Relaxed structures from a DFT study of an O vacancy near the interface of amorphous Al2O3 on β-Ga2O3(-201)

They can include metastable forms and reference structures, such as a clean host or a free molecule. Learned potentials proposed many of the starting structures, and made any amorphous part.

A reaction's end (Al48Ga60HO161, charge +1), relaxed in r2SCAN:
270
Lattice="10.5862 0 0 0.3246 10.5813 0 0 0 25.3893" pbc="T T T"
Al 0.455 9.92 0.041
Ga 5.957 8.682 0.127
Ga 3.67 6.653 0.232
Ga 7.819 0.141 0.444
Ga 9.867 2.248 0.36
Ga 1.678 4.225 0.448
O 3.372 4.843 0.798
O 5.44 6.94 0.775
O 7.598 9.067 1.027
O 0.979 2.654 1.07
O 0.391 5.506 1.067
O 4.749 9.951 1.096
O 9.584 0.466 1.175
O 3.87 1.906 1.235
O 6.191 4.017 1.16
O 8.38 6.131 1.162
O 6.643 1.438 1.254
O 2.596 7.692 1.279
O 10.482 8.487 1.307
O 1.839 10.424 1.311
O 8.793 3.387 1.394
Ga 6.447 5.883 2.024
Ga 4.332 3.76 2.087
Ga 2.07 1.597 2.236
Ga 8.683 8.02 2.191
Ga 3.204 9.271 2.173
Ga 1.032 7.185 2.255
Ga 5.055 0.791 2.423
Ga 7.26 2.9 2.49
Ga 9.372 4.946 2.484
Ga 10.837 10.11 2.639
O 2.751 3.214 3.15
O 4.926 5.311 3.119
O 7.111 7.359 3.152
O 3.308 0.382 3.299
O 5.496 2.523 3.333
O 9.89 6.715 3.259
O 7.658 4.637 3.359
O 2.07 6.026 3.423
O 4.284 8.183 3.412
O 1.485 8.83 3.409
O 9.249 9.447 3.448
O 0.621 1.078 3.484
O 6.453 10.251 3.498
O 8.324 1.76 3.589
O 10.518 3.921 3.558
Ga 3.779 6.494 3.965
Ga 5.981 8.534 4.02
Ga 1.653 4.356 4.074
Ga 7.786 0.1 4.161
Ga 10.003 2.263 4.157
Ga 9.755 6.885 5.138
Ga 3.194 0.524 5.162
Ga 5.377 2.651 5.199
Ga 7.558 4.772 5.213
Ga 1.383 8.956 5.256
O 4.898 0.958 5.714
O 7.077 3.082 5.746
O 9.267 5.207 5.722
O 0.853 7.278 5.739
O 3.071 9.432 5.749
O 4.222 3.848 5.937
O 1.492 4.491 5.935
O 6.408 5.969 5.943
O 3.666 6.609 5.868
O 8.609 8.062 5.946
O 5.864 8.714 5.9
O 7.688 0.263 5.998
O 2.061 1.722 5.961
O 9.87 2.394 6
O 10.793 10.172 5.978
Ga 4.853 5.387 6.945
Ga 4.102 8.356 6.946
Ga 0.506 1.139 6.988
Ga 8.108 2.032 7.018
Ga 2.681 3.257 6.976
Ga 10.29 4.149 6.989
Ga 1.902 6.237 6.961
Ga 7.055 7.495 6.96
Ga 9.236 9.593 6.989
Ga 6.258 10.488 6.978
O 9.322 0.782 8.006
O 6.548 1.45 8.007
O 0.921 2.907 7.994
O 8.733 3.578 8.015
O 3.109 5.028 7.988
O 0.352 5.664 8.007
O 5.282 7.131 7.978
O 2.531 7.784 7.96
O 7.466 9.234 7.992
O 4.719 9.896 7.983
O 1.546 0.071 8.218
O 3.725 2.197 8.207
O 5.895 4.327 8.209
O 8.088 6.431 8.215
O 10.276 8.53 8.221
Ga 3.243 0.512 8.762
Ga 5.406 2.653 8.787
Ga 7.578 4.769 8.802
Ga 9.782 6.855 8.793
Ga 1.388 8.966 8.776
Ga 5.177 7.266 9.844
Ga 9.21 0.917 9.862
Ga 0.795 3.057 9.851
Ga 2.986 5.165 9.857
Ga 7.364 9.369 9.853
O 0.317 1.372 10.416
O 2.495 3.481 10.41
O 4.678 5.599 10.437
O 6.867 7.695 10.431
O 9.051 9.818 10.428
O 3.131 0.646 10.626
O 8.049 2.121 10.625
O 10.225 4.252 10.634
O 4.014 8.451 10.626
O 1.268 9.108 10.636
O 6.202 10.577 10.61
O 5.302 2.781 10.651
O 7.475 4.904 10.671
O 1.836 6.355 10.665
O 9.671 7.003 10.66
Ga 1.37 0.288 11.624
Ga 6.497 1.535 11.632
Ga 8.673 3.667 11.646
Ga 4.656 9.991 11.62
Ga 3.544 2.421 11.654
Ga 5.706 4.541 11.702
Ga 0.264 5.787 11.684
Ga 7.898 6.642 11.707
Ga 2.458 7.887 11.671
Ga 10.101 8.747 11.669
O 10.728 10.3 12.643
O 4.75 1.174 12.699
O 2.003 1.812 12.652
O 6.936 3.305 12.725
O 4.136 3.967 12.666
O 6.335 6.075 12.718
O 8.542 8.181 12.679
O 2.885 9.623 12.685
O 9.709 2.595 12.841
O 9.124 5.431 12.769
O 0.692 7.56 12.787
O 5.693 8.932 12.85
O 7.531 0.466 12.852
O 1.3 4.703 12.856
O 3.471 6.869 12.96
Ga 9.235 0.908 13.356
Ga 0.826 3.019 13.355
Ga 2.974 5.17 13.441
Ga 7.382 9.366 13.413
Ga 5.172 7.286 13.465
Al 4.697 1.208 14.489
Al 6.898 3.388 14.514
Al 2.804 9.719 14.454
Al 9.153 5.524 14.585
Al 0.486 7.743 14.623
O 6.315 1.765 14.994
O 4.465 10.161 14.95
O 8.551 3.897 15.064
O 0.196 6.017 15.113
O 1.332 0.217 15.246
O 9.12 0.999 15.207
O 0.753 2.905 15.191
O 5.676 4.53 15.203
O 2.159 8.234 15.191
O 3.556 2.315 15.312
O 2.899 5.053 15.255
O 8.012 6.688 15.33
O 5.337 7.389 15.327
O 7.299 9.501 15.27
Al 1.911 1.738 15.947
Al 6.428 6.066 15.909
Al 7.32 0.693 16.117
Al 4.08 3.896 16.072
Al 9.64 2.757 16.164
Al 5.566 9.077 16.168
Al 10.523 10.404 16.255
Al 1.38 5.171 16.395
Al 8.44 8.289 16.441
Al 2.372 8.266 16.975
O 5.643 0.142 17.071
O 7.976 2.274 17.051
O 10.491 4.199 17.132
O 0.112 1.436 17.164
O 3.919 9.104 17.268
O 8.749 10.218 17.252
O 2.643 4.147 17.41
O 6.911 5.247 17.4
O 1.542 6.742 17.364
O 6.75 8.098 17.352
O 0.941 9.305 17.527
O 2.646 1.229 17.575
O 5.094 3.501 17.653
O 9.308 7.17 17.708
Al 4.072 0.186 17.91
Al 6.969 3.398 18.07
Al 8.182 5.941 18.365
H 0.987 9.726 18.425
Al 1.179 1.36 18.562
Al 3.809 4.105 18.701
Al 0.325 7.387 18.667
Al 7.791 0.536 18.839
Al 10.239 4.15 18.847
O 8.493 4.251 18.97
Al 6.613 8.269 19.121
O 6.629 1.913 19.163
O 0.658 2.819 19.61
O 10.73 5.725 19.565
O 2.097 7.897 19.619
O 4.349 0.449 19.665
O 4.158 5.544 19.652
O 7.464 6.798 19.729
O 4.909 8.331 19.702
O 7.541 9.625 19.715
O 1.096 0.171 19.808
O 9.121 0.7 19.932
O 10.296 8.562 19.913
O 3.476 2.924 19.991
Al 3.603 7.161 20.105
Al 5.229 2.057 20.28
Al 4.401 9.705 20.783
Al 1.971 3.091 20.86
Al 1.221 9.035 20.868
Al 9.033 9.567 20.88
Al 10.497 1.159 20.987
O 5.808 3.709 20.965
Al 5.013 5.283 21.335
Al 0.295 5.831 21.319
Al 7.96 6.477 21.405
O 1.615 4.642 21.679
O 2.886 9.442 21.744
O 9.223 5.22 21.827
O 4.066 6.848 21.792
O 1.519 1.801 21.915
O 8.637 8.008 21.93
O 10.608 10.181 21.925
O 5.398 1.46 21.972
O 0.9 7.33 22.001
O 6.382 6.222 22.084
O 5.526 9.304 22.073
O 9.497 2.189 22.228
O 8.139 10.527 22.324
Al 6.148 0.049 22.75
O 4.249 4.373 22.733
Al 5.596 3.119 22.768
Al 5.462 7.633 22.832
Al 8.877 3.717 22.903
Al 2.628 4.756 23.186
Al 9.221 0.634 23.264
O 7.181 3.685 23.49
Al 3.088 9.404 23.55
Al 1.712 1.705 23.672
Al 0.964 7.366 23.748
Al 8.61 8.271 23.689
O 6.898 7.957 23.986
O 3.039 0.53 24.077
O 2.035 3.389 24.133
O 2.173 6.127 24.21
O 9.852 7.018 24.233
O 4.245 8.15 24.175
O 0.218 1.01 24.346
O 1.514 8.948 24.255
O 5.255 2.41 24.408
O 9.747 4.133 24.399
O 9.406 9.706 24.407
O 6.176 10.488 24.497
O 8.25 1.65 24.667
Al 4.471 0.962 25.147
Al 6.802 2.869 25.162
Al 9.572 5.638 25.303

A reaction's end (Al48Ga60HO161, charge +1), relaxed in r2SCAN:
270
Lattice="10.5862 0 0 0.3246 10.5813 0 0 0 25.3893" pbc="T T T"
Al 0.45 9.951 0.035
Ga 5.957 8.695 0.133
Ga 3.669 6.669 0.221
Ga 7.819 0.157 0.425
Ga 9.871 2.267 0.356
Ga 1.681 4.247 0.452
O 3.37 4.867 0.826
O 5.438 6.953 0.788
O 7.595 9.088 1.041
O 0.977 2.683 1.095
O 0.39 5.528 1.079
O 4.754 9.961 1.108
O 9.582 0.482 1.186
O 3.874 1.922 1.243
O 6.199 4.029 1.163
O 8.378 6.146 1.168
O 6.642 1.442 1.268
O 2.601 7.702 1.287
O 10.479 8.502 1.313
O 1.84 10.44 1.318
O 8.808 3.396 1.416
Ga 6.449 5.892 2.019
Ga 4.334 3.769 2.088
Ga 2.072 1.608 2.234
Ga 1.032 7.192 2.244
Ga 8.683 8.031 2.186
Ga 3.206 9.283 2.166
Ga 5.065 0.796 2.417
Ga 7.265 2.904 2.482
Ga 9.376 4.953 2.481
Ga 10.837 10.118 2.633
O 4.936 5.313 3.131
O 2.761 3.215 3.169
O 7.116 7.364 3.159
O 3.313 0.389 3.299
O 5.502 2.527 3.336
O 9.891 6.72 3.261
O 7.663 4.64 3.363
O 2.066 6.038 3.432
O 4.28 8.195 3.423
O 1.486 8.836 3.407
O 0.625 1.081 3.494
O 9.255 9.449 3.46
O 6.447 10.26 3.517
O 8.318 1.773 3.606
O 10.516 3.937 3.577
Ga 3.78 6.5 3.952
Ga 5.982 8.537 4.013
Ga 7.79 0.104 4.149
Ga 10.005 2.27 4.145
Ga 1.656 4.363 4.067
Ga 9.756 6.881 5.128
Ga 3.196 0.517 5.151
Ga 5.385 2.639 5.19
Ga 7.564 4.765 5.207
Ga 1.385 8.953 5.243
O 4.893 0.956 5.731
O 9.265 5.209 5.739
O 0.849 7.281 5.748
O 7.075 3.083 5.766
O 3.067 9.433 5.761
O 4.233 3.833 5.939
O 1.496 4.487 5.936
O 6.413 5.958 5.947
O 3.669 6.604 5.867
O 8.607 8.052 5.944
O 5.86 8.703 5.903
O 7.688 0.255 5.994
O 2.067 1.714 5.96
O 9.873 2.391 5.998
O 10.797 10.165 5.979
Ga 4.86 5.374 6.928
Ga 1.903 6.23 6.95
Ga 4.102 8.342 6.937
Ga 0.506 1.136 6.97
Ga 8.115 2.021 7.009
Ga 2.687 3.245 6.957
Ga 10.295 4.143 6.984
Ga 7.057 7.484 6.951
Ga 9.231 9.588 6.967
Ga 6.258 10.47 6.969
O 9.323 0.772 8.001
O 6.561 1.425 8.009
O 0.928 2.898 7.993
O 8.742 3.563 8.025
O 3.12 5.009 7.968
O 0.355 5.657 8.01
O 5.279 7.11 7.982
O 2.531 7.776 7.962
O 7.461 9.218 7.988
O 4.723 9.874 7.991
O 1.543 0.076 8.212
O 3.725 2.192 8.215
O 5.891 4.326 8.229
O 8.082 6.424 8.22
O 10.26 8.53 8.208
Ga 3.247 0.499 8.742
Ga 1.372 8.971 8.73
Ga 5.42 2.633 8.765
Ga 7.587 4.756 8.795
Ga 9.778 6.854 8.774
Ga 0.801 3.015 9.843
Ga 3.009 5.104 9.816
Ga 5.198 7.212 9.84
Ga 7.356 9.343 9.845
Ga 9.201 0.892 9.852
O 0.309 1.341 10.418
O 2.5 3.445 10.421
O 6.872 7.668 10.438
O 9.039 9.796 10.424
O 4.664 5.566 10.477
O 3.126 0.603 10.615
O 8.051 2.093 10.64
O 5.324 2.739 10.633
O 10.228 4.207 10.637
O 1.853 6.295 10.594
O 9.677 6.996 10.648
O 1.252 9.092 10.6
O 6.186 10.531 10.619
O 7.488 4.891 10.676
O 4.034 8.378 10.661
Ga 2.435 7.857 11.541
Ga 1.346 0.26 11.627
Ga 6.497 1.488 11.629
Ga 3.552 2.33 11.603
Ga 0.272 5.743 11.607
Ga 4.646 9.956 11.642
Ga 8.677 3.636 11.665
Ga 5.76 4.493 11.669
Ga 7.888 6.632 11.731
Ga 10.077 8.721 11.672
O 1.995 1.799 12.642
O 10.704 10.254 12.643
O 4.739 1.139 12.695
O 6.973 3.31 12.735
O 4.23 3.831 12.652
O 6.263 6.072 12.706
O 0.789 7.452 12.679
O 8.533 8.171 12.693
O 2.862 9.587 12.662
O 7.507 0.424 12.848
O 9.714 2.561 12.847
O 9.15 5.454 12.764
O 1.333 4.682 12.858
O 5.649 8.878 12.871
O 3.268 6.804 13.122
Ga 9.209 0.877 13.354
Ga 0.815 2.99 13.392
Ga 3.074 4.933 13.403
Ga 7.341 9.333 13.441
Ga 5.084 7.25 13.497
Al 1.523 6.983 14.23
Al 2.755 9.8 14.428
Al 4.654 1.265 14.499
Al 6.921 3.437 14.536
Al 9.21 5.63 14.585
O 4.415 10.216 14.936
O 6.277 1.822 14.975
O 8.579 3.993 15.054
O 0.321 5.979 15.08
O 1.26 0.296 15.154
O 9.047 1.001 15.189
O 0.731 2.97 15.229
O 5.669 4.585 15.194
O 2.867 5.163 15.216
O 2.239 8.269 15.179
O 3.509 2.392 15.328
O 8.048 6.775 15.333
O 5.325 7.407 15.331
O 7.248 9.532 15.284
H 9.817 8.952 15.599
Al 6.461 6.118 15.904
Al 1.846 1.764 16.002
Al 7.252 0.763 16.135
Al 4.075 3.963 16.104
Al 9.618 2.832 16.208
Al 5.51 9.116 16.175
Al 10.418 10.457 16.254
Al 1.329 5.184 16.511
Al 8.367 8.395 16.526
O 5.591 0.205 17.04
O 7.931 2.38 16.992
Al 2.294 8.369 16.99
O 0.057 1.447 17.147
O 10.461 4.237 17.212
O 3.906 9.116 17.271
O 8.65 10.305 17.293
O 2.661 4.233 17.397
O 6.93 5.313 17.387
O 1.489 6.822 17.368
O 6.699 8.16 17.378
O 0.983 9.524 17.439
O 2.572 1.105 17.547
O 5.085 3.578 17.66
O 9.283 7.266 17.719
Al 4.057 0.201 17.926
Al 6.957 3.462 18.082
Al 1.046 0.499 18.3
Al 8.198 5.991 18.381
Al 3.798 4.16 18.728
Al 0.307 7.456 18.721
Al 7.747 0.557 18.892
Al 10.183 4.132 18.949
O 8.434 4.293 18.992
O 6.605 1.953 19.149
Al 6.579 8.299 19.158
O 10.668 5.78 19.57
O 2.067 7.944 19.624
O 4.347 0.481 19.671
O 4.143 5.603 19.665
O 7.456 6.838 19.738
O 4.878 8.377 19.728
O 7.505 9.655 19.754
O 9.12 0.718 19.918
O 0.447 2.897 19.862
O 10.271 8.621 19.939
O 1.146 0.202 19.96
O 3.461 2.971 19.986
Al 3.568 7.212 20.136
Al 5.197 2.101 20.281
Al 1.922 3.094 20.829
Al 4.386 9.755 20.812
Al 10.51 1.299 20.927
Al 1.205 9.137 20.869
Al 9.036 9.623 20.905
O 5.789 3.748 20.963
Al 5.002 5.326 21.347
Al 0.302 5.845 21.324
Al 7.963 6.516 21.414
O 1.643 4.683 21.676
O 9.218 5.257 21.845
O 4.058 6.883 21.814
O 2.889 9.452 21.777
O 8.628 8.05 21.945
O 10.587 10.262 21.937
O 5.386 1.498 21.972
O 1.559 1.845 21.961
O 0.888 7.349 22.009
O 6.38 6.262 22.083
O 5.521 9.342 22.093
O 9.484 2.231 22.248
O 8.128 10.575 22.332
Al 6.143 0.091 22.757
Al 5.591 3.156 22.768
O 4.268 4.422 22.766
Al 5.46 7.666 22.839
Al 8.876 3.755 22.909
Al 9.243 0.67 23.235
Al 2.629 4.776 23.18
O 7.177 3.72 23.493
Al 3.087 9.427 23.571
Al 1.724 1.735 23.687
Al 0.965 7.387 23.745
Al 8.609 8.301 23.698
O 6.898 7.978 24.001
O 3.042 0.548 24.107
O 2.044 3.422 24.159
O 2.179 6.149 24.223
O 9.853 7.053 24.25
O 4.25 8.175 24.198
O 1.51 8.969 24.27
O 0.224 1.043 24.368
O 5.258 2.433 24.411
O 9.742 4.161 24.416
O 9.397 9.742 24.413
O 6.187 10.514 24.511
O 8.248 1.687 24.684
Al 4.477 0.987 25.149
Al 6.808 2.894 25.15
Al 9.574 5.668 25.306

A reaction's end (Al48Ga60HO161, charge +1), relaxed in r2SCAN:
270
Lattice="10.5862 0 0 0.3246 10.5813 0 0 0 25.3893" pbc="T T T"
Al 0.43 9.954 0.02
Ga 5.947 8.696 0.129
Ga 3.651 6.67 0.214
Ga 9.852 2.256 0.349
Ga 7.794 0.16 0.409
Ga 1.658 4.237 0.472
O 3.349 4.869 0.812
O 5.423 6.954 0.769
O 7.589 9.086 1.023
O 0.953 2.67 1.092
O 0.373 5.528 1.07
O 4.747 9.968 1.099
O 9.565 0.474 1.164
O 6.179 4.041 1.179
O 8.369 6.149 1.156
O 6.638 1.452 1.268
O 3.859 1.922 1.25
O 2.588 7.71 1.275
O 10.467 8.502 1.294
O 1.827 10.44 1.308
O 8.769 3.398 1.378
Ga 6.431 5.896 2.015
Ga 4.321 3.775 2.086
Ga 2.061 1.605 2.237
Ga 1.022 7.197 2.241
Ga 8.672 8.032 2.179
Ga 3.196 9.285 2.165
Ga 5.055 0.801 2.426
Ga 7.252 2.906 2.498
Ga 9.362 4.955 2.467
Ga 10.827 10.117 2.623
O 4.919 5.32 3.124
O 7.102 7.366 3.143
O 2.742 3.223 3.153
O 3.304 0.386 3.3
O 5.492 2.527 3.342
O 9.882 6.721 3.254
O 7.662 4.638 3.363
O 2.057 6.039 3.422
O 4.274 8.194 3.412
O 1.475 8.836 3.401
O 9.246 9.45 3.446
O 0.614 1.078 3.486
O 6.446 10.258 3.506
O 8.32 1.767 3.595
O 10.505 3.932 3.556
Ga 3.769 6.503 3.956
Ga 5.975 8.537 4.012
Ga 1.641 4.367 4.067
Ga 7.786 0.103 4.154
Ga 10.001 2.268 4.151
Ga 9.762 6.872 5.129
Ga 3.201 0.51 5.158
Ga 5.386 2.636 5.202
Ga 7.571 4.757 5.213
Ga 1.387 8.945 5.243
O 4.903 0.946 5.722
O 9.275 5.198 5.732
O 0.857 7.269 5.741
O 7.084 3.07 5.757
O 3.073 9.421 5.751
O 4.232 3.833 5.939
O 1.497 4.479 5.933
O 6.418 5.952 5.942
O 3.671 6.598 5.864
O 8.618 8.044 5.946
O 5.87 8.7 5.897
O 7.696 0.248 5.997
O 2.07 1.706 5.962
O 9.878 2.381 6
O 10.802 10.155 5.982
Ga 4.863 5.372 6.935
Ga 4.11 8.339 6.939
Ga 0.515 1.122 6.98
Ga 8.118 2.013 7.017
Ga 2.69 3.242 6.966
Ga 10.3 4.132 6.989
Ga 1.909 6.223 6.955
Ga 7.065 7.475 6.951
Ga 9.245 9.573 6.981
Ga 6.268 10.468 6.974
O 9.332 0.759 8.007
O 6.562 1.427 8.011
O 0.933 2.887 7.992
O 8.747 3.555 8.022
O 3.121 5.01 7.979
O 0.364 5.644 8.01
O 5.294 7.11 7.97
O 2.542 7.765 7.958
O 7.476 9.211 7.989
O 4.731 9.874 7.98
O 1.552 0.055 8.219
O 3.734 2.182 8.205
O 5.904 4.311 8.21
O 8.095 6.413 8.22
O 10.279 8.511 8.228
Ga 3.254 0.494 8.748
Ga 5.418 2.634 8.776
Ga 7.59 4.747 8.799
Ga 9.792 6.831 8.791
Ga 1.396 8.947 8.764
Ga 0.82 3.02 9.846
Ga 3.011 5.127 9.844
Ga 5.205 7.223 9.832
Ga 7.385 9.327 9.848
Ga 9.232 0.875 9.86
O 0.336 1.339 10.42
O 2.52 3.447 10.405
O 4.702 5.561 10.434
O 6.889 7.656 10.437
O 9.067 9.779 10.435
O 3.158 0.615 10.615
O 8.08 2.075 10.645
O 5.329 2.747 10.647
O 10.251 4.204 10.647
O 1.855 6.311 10.647
O 4.041 8.41 10.607
O 1.286 9.072 10.63
O 6.227 10.538 10.61
O 7.501 4.861 10.674
O 9.686 6.952 10.667
Ga 1.391 0.251 11.617
Ga 6.515 1.495 11.624
Ga 3.569 2.385 11.643
Ga 2.486 7.841 11.639
Ga 4.676 9.951 11.596
Ga 8.703 3.622 11.652
Ga 5.73 4.499 11.695
Ga 0.297 5.74 11.679
Ga 7.926 6.592 11.709
Ga 10.123 8.703 11.668
O 2.031 1.774 12.633
O 10.739 10.268 12.634
O 4.776 1.147 12.703
O 6.965 3.259 12.736
O 4.164 3.925 12.665
O 6.363 6.027 12.713
O 8.565 8.133 12.682
O 2.929 9.582 12.652
O 9.142 5.352 12.796
O 0.727 7.498 12.762
O 5.713 8.896 12.843
O 7.535 0.431 12.863
O 9.728 2.559 12.881
O 1.328 4.655 12.857
O 3.499 6.82 12.926
Ga 9.239 0.869 13.354
Ga 0.864 2.967 13.357
Ga 3.001 5.13 13.437
Ga 5.194 7.241 13.431
Ga 7.403 9.323 13.397
Al 2.885 9.668 14.414
Al 4.717 1.185 14.49
Al 6.919 3.327 14.514
Al 9.195 5.403 14.609
Al 0.556 7.674 14.593
O 6.342 1.718 15.036
O 4.533 10.124 14.955
O 1.398 0.211 15.105
O 0.227 5.944 15.118
O 2.255 8.172 15.134
O 9.104 0.905 15.231
O 0.797 2.867 15.197
O 8.563 3.771 15.173
O 5.699 4.471 15.19
O 3.58 2.28 15.334
O 2.923 5.034 15.252
O 8.038 6.585 15.306
O 5.381 7.338 15.289
O 7.366 9.442 15.272
Al 6.431 6.001 15.882
Al 1.94 1.685 15.986
Al 10.691 10.226 16.013
Al 7.321 0.604 16.122
Al 4.075 3.873 16.075
Al 9.776 2.652 16.2
Al 5.605 8.997 16.161
Al 1.386 5.131 16.419
Al 8.473 8.113 16.36
Al 2.422 8.238 16.928
O 5.743 0.059 17.113
O 0.176 1.305 17.078
O 9.042 9.816 17.119
O 10.497 4.112 17.176
O 4.018 9.003 17.249
O 7.91 1.951 17.32
O 6.798 8.033 17.323
O 2.628 4.118 17.398
O 6.908 5.233 17.394
O 1.563 6.735 17.352
O 1.137 9.405 17.396
O 2.676 0.991 17.52
O 5.064 3.538 17.644
O 9.355 7.104 17.658
Al 4.153 0.103 17.933
H 9.326 9.621 18.037
Al 6.899 3.445 18.107
Al 1.146 0.382 18.245
Al 8.189 5.942 18.365
Al 3.771 4.142 18.706
Al 0.376 7.389 18.68
Al 10.207 4.109 18.904
Al 7.642 0.875 18.978
O 8.446 4.24 18.952
Al 6.631 8.327 19.083
O 6.465 2.11 19.308
O 4.141 5.587 19.648
O 10.696 5.744 19.555
O 2.073 7.914 19.618
O 7.548 9.756 19.574
O 4.347 0.475 19.683
O 7.496 6.865 19.701
O 4.924 8.387 19.695
O 10.256 8.641 19.816
O 1.13 0.184 19.923
O 9.108 0.769 19.86
O 0.437 2.898 19.869
O 3.421 2.987 20.005
Al 3.601 7.21 20.09
Al 5.059 2.149 20.385
Al 1.887 3.115 20.848
Al 1.191 9.122 20.836
Al 4.386 9.742 20.809
Al 9.023 9.665 20.838
Al 10.516 1.31 20.889
O 5.72 3.775 21.059
Al 0.288 5.841 21.311
Al 4.971 5.353 21.383
Al 7.956 6.545 21.391
O 1.625 4.693 21.7
O 9.197 5.276 21.824
O 4.058 6.924 21.779
O 2.88 9.457 21.761
O 8.606 8.099 21.895
O 10.553 10.266 21.873
O 5.299 1.524 22.041
O 1.548 1.837 21.953
O 0.842 7.376 21.969
O 6.375 6.294 22.057
O 5.534 9.358 22.076
O 9.47 2.246 22.222
O 7.771 0.049 22.259
Al 6.124 0.122 22.759
Al 5.558 3.203 22.836
O 4.252 4.5 22.85
Al 5.458 7.689 22.828
Al 8.858 3.767 22.902
Al 9.217 0.686 23.204
Al 2.594 4.785 23.215
O 7.169 3.744 23.521
Al 3.074 9.437 23.559
Al 1.71 1.733 23.685
Al 0.94 7.407 23.714
Al 8.596 8.31 23.665
O 6.891 7.989 23.983
O 3.035 0.554 24.106
O 2.02 3.417 24.167
O 2.145 6.179 24.21
O 9.83 7.061 24.217
O 4.243 8.19 24.178
O 1.489 8.984 24.241
O 0.205 1.04 24.344
O 9.741 4.179 24.392
O 9.374 9.754 24.367
O 5.254 2.455 24.456
O 6.189 10.527 24.509
O 8.235 1.685 24.663
Al 4.47 0.992 25.16
Al 6.819 2.908 25.181
Al 9.563 5.68 25.29
